Relaxed structures: R-3m KTbS2(0001) on Cmcm Ta3N5(001)

6 cells of KTbS2(0001) on 4 of Ta3N5(001), with [11-20] along [100]; the film is strained by −2.4% and −4.1% in the plane and +2.3% along its normal. The learned potential PET-MAD placed the film on the substrate, for up to three pairs of terminations. DFT then relaxed up to 6 Å on each side of the interface, with the rest of the substrate held and the rest of the film rigid, and the same atoms of each slab alone.

The interface (18 K, 100 N, 36 S, 60 Ta and 18 Tb atoms), relaxed in r2SCAN+rVV10:
232
Lattice="3.874 0 0 0 20.4808 0 0 0 60.48" pbc="T T F"
N 1.934 2.02 6.624
N 3.871 7.14 6.624
N 1.934 12.26 6.624
N 3.871 17.38 6.624
Ta 3.871 1.461 6.889
Ta 1.934 6.581 6.889
Ta 3.871 11.702 6.889
Ta 1.934 16.822 6.889
N 1.935 4.817 7.346
N 3.872 9.937 7.346
N 1.935 15.057 7.346
N 3.872 20.177 7.346
Ta 1.936 3.241 8.449
Ta 3.873 8.361 8.449
Ta 1.936 13.481 8.449
Ta 3.873 18.601 8.449
N 3.873 2.507 8.559
N 1.936 7.627 8.559
N 3.873 12.748 8.559
N 1.936 17.868 8.559
N 1.939 4.658 9.957
N 0.002 9.778 9.957
N 1.939 14.898 9.957
N 0.002 20.018 9.957
N 1.937 1.987 10.36
N 3.873 7.107 10.36
N 1.937 12.227 10.36
N 3.873 17.347 10.36
Ta 0.002 1.381 10.558
Ta 1.94 6.501 10.558
Ta 0.002 11.621 10.558
Ta 1.94 16.741 10.558
Ta 1.937 3.752 11.771
Ta 0 8.872 11.771
Ta 1.937 13.992 11.771
Ta 0 19.112 11.771
N 0 3.158 11.911
N 1.937 8.278 11.911
N 0 13.398 11.911
N 1.937 18.518 11.911
N 0 0.482 12.378
N 1.937 5.602 12.378
N 0 10.722 12.378
N 1.937 15.842 12.378
Ta 0 2.016 13.722
N 1.937 2.694 13.722
Ta 1.937 7.136 13.722
N 0 7.814 13.722
Ta 0 12.257 13.722
N 1.937 12.934 13.722
Ta 1.937 17.377 13.722
N 0 18.054 13.722
N 0 0.482 15.066
N 1.937 5.602 15.066
N 0 10.722 15.066
N 1.937 15.842 15.066
N 0 3.158 15.534
N 1.937 8.278 15.534
N 0 13.398 15.534
N 1.937 18.518 15.534
Ta 1.937 3.752 15.674
Ta 0 8.872 15.674
Ta 1.937 13.992 15.674
Ta 0 19.112 15.674
Ta 0 1.369 16.907
Ta 1.937 6.489 16.907
Ta 0 11.609 16.907
Ta 1.937 16.729 16.907
N 1.937 1.963 17.047
N 0 7.083 17.047
N 1.937 12.203 17.047
N 0 17.323 17.047
N 1.937 4.639 17.514
N 0 9.759 17.514
N 1.937 14.879 17.514
N 0 19.999 17.514
N 0 2.426 18.858
Ta 1.937 3.104 18.858
N 1.937 7.547 18.858
Ta 0 8.224 18.858
N 0 12.667 18.858
Ta 1.937 13.344 18.858
N 1.937 17.787 18.858
Ta 0 18.464 18.858
N 1.937 4.639 20.202
N 0 9.759 20.202
N 1.937 14.879 20.202
N 0 19.999 20.202
N 1.937 1.963 20.669
N 0 7.083 20.669
N 1.937 12.203 20.669
N 0 17.323 20.669
Ta 0 1.369 20.809
Ta 1.937 6.489 20.809
Ta 0 11.609 20.809
Ta 1.937 16.729 20.809
Ta 1.937 3.752 22.043
Ta 0 8.872 22.043
Ta 1.937 13.992 22.043
Ta 0 19.112 22.043
N 0 3.158 22.183
N 1.937 8.278 22.183
N 0 13.398 22.183
N 1.937 18.518 22.183
N 0 0.482 22.65
N 1.937 5.602 22.65
N 0 10.722 22.65
N 1.937 15.842 22.65
Ta 0 2.016 23.994
N 1.937 2.694 23.994
Ta 1.937 7.136 23.994
N 0 7.814 23.994
Ta 0 12.257 23.994
N 1.937 12.934 23.994
Ta 1.937 17.377 23.994
N 0 18.054 23.994
N 0 0.482 25.338
N 1.937 5.602 25.338
N 0 10.722 25.338
N 1.937 15.842 25.338
N 0 3.158 25.806
N 1.937 8.278 25.806
N 0 13.398 25.806
N 1.937 18.518 25.806
Ta 1.937 3.752 25.946
Ta 0 8.872 25.946
Ta 1.937 13.992 25.946
Ta 0 19.112 25.946
Ta 1.937 6.496 27.132
Ta 0 11.668 27.144
Ta 0 1.352 27.157
Ta 1.937 16.741 27.18
N 1.937 1.967 27.344
N 0 7.098 27.344
N 1.937 12.218 27.363
N 0 17.327 27.356
N 1.937 4.642 27.753
N 0 9.805 27.757
N 1.937 14.884 27.773
N 0 19.994 27.757
N 1.937 7.707 29.097
N 0 2.446 29.163
Ta 1.937 3.138 29.183
Ta 0 8.466 29.204
N 0 12.723 29.209
N 1.938 17.779 29.199
Ta 0.001 18.472 29.224
Ta 1.937 13.489 29.288
N 0 20.136 30.346
N 1.938 4.731 30.35
N 0 9.928 30.495
N 1.938 14.987 30.488
Ta 1.938 6.525 30.658
Ta 0 1.386 30.898
N 0 7.035 30.946
Ta 0 11.754 30.935
N 1.937 1.983 31.013
N 1.937 12.247 31.048
Ta 1.938 16.724 31.03
N 0.001 17.373 30.986
K 1.938 19.581 32.046
K 0.002 4.319 32.274
K 1.937 8.919 32.296
S 1.94 17.252 33.696
S 0.002 0.619 33.785
S 0.004 13.902 33.986
S 0.004 7.242 34.219
S 1.943 10.681 34.333
S 1.94 3.823 34.358
Tb 0.003 16.173 35.342
Tb 1.94 19.732 35.414
Tb 1.941 12.957 35.629
Tb 0.003 2.682 35.76
Tb 1.941 6.13 35.754
Tb 0.005 9.556 35.809
S 0.003 18.578 36.839
S 1.94 1.34 37.143
S 1.94 15.301 37.06
S 0.004 4.91 37.294
S 1.942 8.348 37.317
S 0.004 11.836 37.272
K 0.004 0.374 39.36
K 1.941 3.787 39.36
K 0.004 7.201 39.36
K 1.941 10.614 39.36
K 0.004 14.028 39.36
K 1.941 17.441 39.36
S 0.004 2.654 41.541
S 1.941 6.067 41.541
S 0.004 9.481 41.541
S 1.941 12.894 41.541
S 0.004 16.308 41.541
S 1.941 19.721 41.541
Tb 1.942 1.512 43.082
Tb 0.005 4.926 43.082
Tb 1.942 8.339 43.082
Tb 0.005 11.753 43.082
Tb 1.942 15.166 43.082
Tb 0.005 18.58 43.082
S 0.004 0.37 44.623
S 1.942 3.783 44.623
S 0.004 7.196 44.623
S 1.942 10.61 44.623
S 0.004 14.023 44.623
S 1.942 17.437 44.623
K 0.004 2.65 46.801
K 1.941 6.063 46.801
K 0.004 9.477 46.801
K 1.941 12.89 46.801
K 0.004 16.304 46.801
K 1.941 19.717 46.801
S 1.94 1.487 48.953
S 0.004 4.929 48.957
S 1.94 8.314 48.953
S 0.004 11.756 48.957
S 1.94 15.141 48.953
S 0.004 18.583 48.957
Tb 0.003 0.369 50.508
Tb 1.94 3.749 50.477
Tb 0.003 7.196 50.508
Tb 1.94 10.576 50.477
Tb 0.003 14.023 50.508
Tb 1.94 17.403 50.477
S 0.005 2.618 52.007
S 1.941 6.038 52.034
S 0.005 9.445 52.007
S 1.941 12.865 52.034
S 0.005 16.272 52.007
S 1.941 19.692 52.034
K 0.007 4.856 53.908
K 0.007 11.683 53.908
K 0.007 18.51 53.908

The strained slab of R-3m KTbS2(0001) alone (18 K, 36 S and 18 Tb atoms), relaxed in r2SCAN+rVV10:
72
Lattice="3.874 0 0 0 20.4808 0 0 0 35.84" pbc="T T F"
K 0.012 4.99 7.099
K 0.012 11.817 7.099
K 0.012 18.645 7.099
S 1.949 3.811 8.938
S 1.949 10.638 8.938
S 1.949 17.466 8.938
S 0.012 0.409 8.956
S 0.011 7.236 8.955
S 0.012 14.062 8.955
Tb 0.011 2.649 10.478
Tb 1.948 6.1 10.505
Tb 0.011 9.476 10.478
Tb 1.949 12.927 10.505
Tb 0.012 16.302 10.478
Tb 1.949 19.754 10.506
S 1.948 1.533 12.036
S 0.011 4.922 12.032
S 1.948 8.36 12.035
S 0.012 11.749 12.032
S 1.949 15.187 12.035
S 0.012 18.575 12.033
K 0.011 0.368 14.202
K 1.948 3.782 14.202
K 0.011 7.195 14.202
K 1.948 10.609 14.202
K 0.011 14.022 14.202
K 1.948 17.436 14.202
S 0.01 2.648 16.383
S 1.947 6.061 16.383
S 0.01 9.475 16.383
S 1.947 12.888 16.383
S 0.01 16.302 16.383
S 1.947 19.715 16.383
Tb 1.948 1.506 17.923
Tb 0.011 4.92 17.923
Tb 1.948 8.333 17.923
Tb 0.011 11.747 17.923
Tb 1.948 15.16 17.923
Tb 0.011 18.574 17.923
S 0.011 0.364 19.464
S 1.948 3.777 19.464
S 0.011 7.191 19.464
S 1.948 10.604 19.464
S 0.011 14.018 19.464
S 1.948 17.431 19.464
K 0.011 2.644 21.642
K 1.948 6.057 21.642
K 0.011 9.471 21.642
K 1.948 12.884 21.642
K 0.011 16.298 21.642
K 1.948 19.711 21.642
S 1.947 1.482 23.795
S 0.01 4.923 23.798
S 1.947 8.308 23.795
S 0.01 11.75 23.798
S 1.947 15.135 23.795
S 0.01 18.577 23.798
Tb 0.009 0.363 25.35
Tb 1.946 3.743 25.318
Tb 0.009 7.19 25.35
Tb 1.946 10.57 25.318
Tb 0.009 14.017 25.35
Tb 1.946 17.397 25.318
S 0.012 2.612 26.849
S 0.012 9.439 26.849
S 0.012 16.266 26.849
S 1.948 6.032 26.875
S 1.948 12.859 26.875
S 1.948 19.686 26.875
K 0.014 4.85 28.749
K 0.014 11.677 28.749
K 0.014 18.504 28.749
